Relaxed crystal structures

La2GeI2 (R-3m), relaxed in HSE06+D3:
{"group": "R-3m", "cell": {"a": 4.409, "c": 31.596}, "sites": [["La", "6c", 0, 0, 0.3862], ["Ge", "3a", 0, 0, 0], ["I", "6c", 0, 0, 0.216]]}

Mg2PoI2 (R-3m), relaxed in HSE06+D3:
{"group": "R-3m", "cell": {"a": 4.154, "c": 30.294}, "sites": [["Mg", "6c", 0, 0, 0.3918], ["Po", "3a", 0, 0, 0], ["I", "6c", 0, 0, 0.2214]]}

Sn2TeI2 (R-3m), relaxed in HSE06+D3:
{"group": "R-3m", "cell": {"a": 4.418, "c": 31.475}, "sites": [["Sn", "6c", 0, 0, 0.3913], ["Te", "3a", 0, 0, 0], ["I", "6c", 0, 0, 0.2166]]}

Sn2TeBr2 (R-3m), relaxed in HSE06+D3:
{"group": "R-3m", "cell": {"a": 4.35, "c": 29.31}, "sites": [["Sn", "6c", 0, 0, 0.3976], ["Te", "3a", 0, 0, 0], ["Br", "6c", 0, 0, 0.2148]]}

Pb2TeI2 (R-3m), relaxed in HSE06+D3:
{"group": "R-3m", "cell": {"a": 4.514, "c": 31.639}, "sites": [["Pb", "6c", 0, 0, 0.3925], ["Te", "3a", 0, 0, 0], ["I", "6c", 0, 0, 0.2155]]}

Zn2TeI2 (R-3m), relaxed in HSE06+D3:
{"group": "R-3m", "cell": {"a": 4.156, "c": 32.347}, "sites": [["Zn", "6c", 0, 0, 0.2892], ["Te", "3a", 0, 0, 0], ["I", "6c", 0, 0, 0.2148]]}

Ge2PoI2 (R-3m), relaxed in HSE06+D3:
{"group": "R-3m", "cell": {"a": 4.211, "c": 30.679}, "sites": [["Ge", "6c", 0, 0, 0.391], ["Po", "3a", 0, 0, 0], ["I", "6c", 0, 0, 0.2194]]}

Mg2PoBr2 (R-3m), relaxed in HSE06+D3:
{"group": "R-3m", "cell": {"a": 4.017, "c": 28.337}, "sites": [["Mg", "6c", 0, 0, 0.3975], ["Po", "3a", 0, 0, 0], ["Br", "6c", 0, 0, 0.2201]]}

Ca2PoI2 (R-3m), relaxed in HSE06+D3:
{"group": "R-3m", "cell": {"a": 4.475, "c": 31.195}, "sites": [["Ca", "6c", 0, 0, 0.3938], ["Po", "3a", 0, 0, 0], ["I", "6c", 0, 0, 0.2178]]}
